Relaxed structures: Fm-3m LuS(100) on F-43m SiC(100)

5 cells of LuS(100) on 8 of SiC(100), with [031] along [001]; the film is strained by +3.1% and +3.1% in the plane and −0.6% along its normal. The learned potential PET-MAD placed the film on the substrate, for up to three pairs of terminations. DFT then relaxed up to 6 Å on each side of the interface, with the rest of the substrate held and the rest of the film rigid, and the same atoms of each slab alone.

The strained slab of Fm-3m LuS(100) alone (25 Lu and 25 S atoms), relaxed in r2SCAN+rVV10:
50
Lattice="6.1523 6.1523 0 -6.1523 6.1523 0 0 0 24" pbc="T T F"
S 0.676 2.208 6.516
S -3.015 3.438 6.516
S 1.906 5.899 6.516
S -1.785 7.13 6.516
S -0.554 10.821 6.516
Lu 3.137 3.438 6.869
Lu -0.554 4.669 6.869
Lu -4.246 5.899 6.869
Lu 4.367 7.13 6.869
Lu 0.676 8.36 6.869
Lu 0.675 2.209 9.266
Lu -3.016 3.439 9.266
Lu 1.906 5.9 9.266
Lu -1.786 7.131 9.266
Lu -0.555 10.822 9.266
S 3.136 3.44 9.4
S -0.555 4.67 9.4
S -4.247 5.9 9.4
S 4.367 7.131 9.4
S 0.675 8.361 9.4
S 0.675 2.209 12.001
S -3.016 3.44 12.001
Lu 3.136 3.44 12.001
Lu -0.555 4.67 12.001
Lu -4.247 5.901 12.001
S 1.906 5.901 12.001
S -1.786 7.131 12.001
Lu 4.366 7.131 12.001
Lu 0.675 8.362 12.001
S -0.555 10.822 12.001
S 3.136 3.442 14.627
S -0.555 4.672 14.627
S -4.247 5.902 14.627
S 4.367 7.133 14.627
S 0.675 8.364 14.627
Lu 0.675 2.212 14.683
Lu -3.016 3.442 14.683
Lu 1.906 5.903 14.683
Lu -1.786 7.133 14.683
Lu -0.555 10.825 14.683
Lu 3.139 3.438 17.176
Lu -0.552 4.668 17.176
Lu -4.244 5.899 17.176
Lu 4.37 7.129 17.176
Lu 0.678 8.36 17.176
S 0.679 2.209 17.459
S -3.012 3.439 17.459
S 1.91 5.9 17.459
S -1.782 7.131 17.459
S -0.551 10.822 17.459

The interface (72 C, 25 Lu, 25 S and 72 Si atoms), relaxed in r2SCAN+rVV10:
194
Lattice="6.1523 6.1523 0 -6.1523 6.1523 0 0 0 48" pbc="T T F"
Si 1.528 1.548 7.391
Si -1.548 4.625 7.391
Si 4.604 4.625 7.391
Si 1.528 7.701 7.391
C 1.538 2.413 9.034
C -1.538 3.746 9.03
C -1.538 5.489 9.034
C 4.614 5.489 9.034
C -4.614 6.822 9.03
C 1.538 6.822 9.03
C 1.538 8.565 9.034
C -1.538 9.898 9.03
Si 0 0.004 9.971
Si -3.076 3.081 9.971
Si -0.002 3.078 9.971
Si 3.076 3.081 9.971
Si -3.078 6.155 9.971
Si 0 6.157 9.971
Si 3.075 6.155 9.971
Si -0.002 9.231 9.971
C -0.082 1.541 11.076
C -3.158 4.617 11.076
C 0.082 4.617 11.075
C 2.994 4.617 11.076
C -2.994 7.693 11.075
C -0.082 7.693 11.076
C 3.158 7.693 11.075
C 0.082 10.769 11.075
Si 1.538 1.54 12.137
Si -1.539 4.617 12.137
Si 4.614 4.617 12.137
Si 1.538 7.693 12.137
Si -1.538 1.54 12.208
Si -4.615 4.616 12.208
Si 1.538 4.616 12.208
Si -1.538 7.692 12.208
C -1.538 3.093 13.257
C 1.538 3.063 13.257
C -1.539 6.139 13.257
C 4.614 6.139 13.257
C -4.615 6.169 13.257
C 1.538 6.169 13.257
C -1.538 9.245 13.257
C 1.538 9.216 13.257
Si 0 0 14.343
Si -3.076 3.076 14.343
Si 0 3.076 14.343
Si 3.076 3.076 14.343
Si -3.076 6.152 14.343
Si 0 6.152 14.343
Si 3.076 6.152 14.343
Si 0 9.229 14.343
C 0 1.538 15.431
C -3.076 4.614 15.431
C 0 4.614 15.431
C 3.076 4.614 15.431
C -3.076 7.69 15.431
C 0 7.69 15.431
C 3.076 7.69 15.431
C 0 10.767 15.431
Si -1.538 1.538 16.518
Si 1.538 1.538 16.518
Si -4.614 4.614 16.518
Si -1.538 4.614 16.518
Si 1.538 4.614 16.518
Si 4.614 4.614 16.518
Si -1.538 7.69 16.518
Si 1.538 7.69 16.518
C -1.538 3.076 17.606
C 1.538 3.076 17.606
C -4.614 6.152 17.606
C -1.538 6.152 17.606
C 1.538 6.152 17.606
C 4.614 6.152 17.606
C -1.538 9.229 17.606
C 1.538 9.229 17.606
Si 0 0 18.693
Si -3.076 3.076 18.693
Si 0 3.076 18.693
Si 3.076 3.076 18.693
Si -3.076 6.152 18.693
Si 0 6.152 18.693
Si 3.076 6.152 18.693
Si 0 9.229 18.693
C 0 1.538 19.781
C -3.076 4.614 19.781
C 0 4.614 19.781
C 3.076 4.614 19.781
C -3.076 7.69 19.781
C 0 7.69 19.781
C 3.076 7.69 19.781
C 0 10.767 19.781
Si -1.538 1.538 20.868
Si 1.538 1.538 20.868
Si -4.614 4.614 20.868
Si -1.538 4.614 20.868
Si 1.538 4.614 20.868
Si 4.614 4.614 20.868
Si -1.538 7.69 20.868
Si 1.538 7.69 20.868
C -1.533 3.075 21.95
C 1.543 3.075 21.961
C 4.617 6.147 21.958
C -4.619 6.155 21.961
C -1.545 6.155 21.95
C 1.548 6.152 21.958
C -1.541 9.234 21.958
C 1.526 9.23 21.958
Si -3.076 3.075 23.025
Si 0.002 3.071 23.043
Si -3.079 6.162 23.045
Si -0.003 6.156 23.026
Si 3.082 3.084 23.056
Si 3.089 6.148 23.054
Si 6.147 6.148 23.056
Si -0.014 9.238 23.058
C 0.002 1.524 24.143
C -3.09 4.61 24.096
C 0.008 4.62 24.099
C -3.078 7.712 24.147
C -0.021 7.688 24.114
C 3.096 7.697 24.112
C 3.098 4.609 24.172
C -0.024 10.78 24.176
Si 1.538 1.545 25.24
Si -1.533 1.565 25.249
Si -4.603 4.607 25.223
Si -1.546 4.616 25.171
Si 1.526 4.629 25.218
Si 1.537 7.69 25.167
Si 4.612 4.626 25.338
Si -1.541 7.676 25.255
C -1.492 3.116 26.249
C -1.575 6.113 26.233
C 1.501 9.207 26.233
C 1.468 3.081 26.325
C -4.565 6.152 26.307
C 1.581 6.168 26.251
C 4.54 6.202 26.444
C -1.49 9.201 26.426
Si -0.075 3.607 27.247
Si -3.012 5.786 27.261
Si 2.942 6.772 27.27
Si 0.108 8.74 27.267
Lu 0.112 0.228 27.961
Lu 2.97 3.287 27.964
Lu 1.572 7.878 29.463
S 1.569 1.76 29.823
S 2.6 5.292 29.832
S 0.471 10.503 29.778
S -2.212 3.003 29.962
Lu 0.16 4.173 29.971
Lu -3.232 5.477 29.995
S -0.851 6.625 29.958
Lu 2.769 5.404 32.445
Lu 0.299 10.402 32.419
Lu 1.545 1.742 32.475
Lu -2.155 3.011 32.532
Lu -0.937 6.65 32.53
S 5.217 6.671 32.536
S 1.533 7.904 32.462
S -2.143 9.136 32.537
S 0.308 4.194 32.595
S -3.396 5.451 32.601
S 1.533 1.747 35.209
S -2.158 2.977 35.209
Lu 0.303 4.208 35.209
Lu -3.389 5.438 35.209
S 2.764 5.438 35.209
S -0.928 6.669 35.209
Lu 5.225 6.669 35.209
Lu 1.533 7.899 35.209
Lu -2.158 9.13 35.209
S 0.303 10.36 35.209
S 0.303 4.21 37.835
S -3.388 5.44 37.835
S 5.225 6.671 37.835
S 1.534 7.901 37.835
S -2.158 9.132 37.835
Lu 1.533 1.749 37.891
Lu -2.158 2.979 37.891
Lu 2.764 5.441 37.891
Lu -0.928 6.671 37.891
Lu 0.303 10.362 37.891
Lu 0.306 4.206 40.384
Lu -3.385 5.436 40.384
Lu 5.228 6.667 40.384
Lu 1.537 7.897 40.384
Lu -2.155 9.128 40.384
S 1.538 1.746 40.667
S -2.154 2.977 40.667
S 2.768 5.438 40.667
S -0.923 6.668 40.667
S 0.307 10.36 40.667
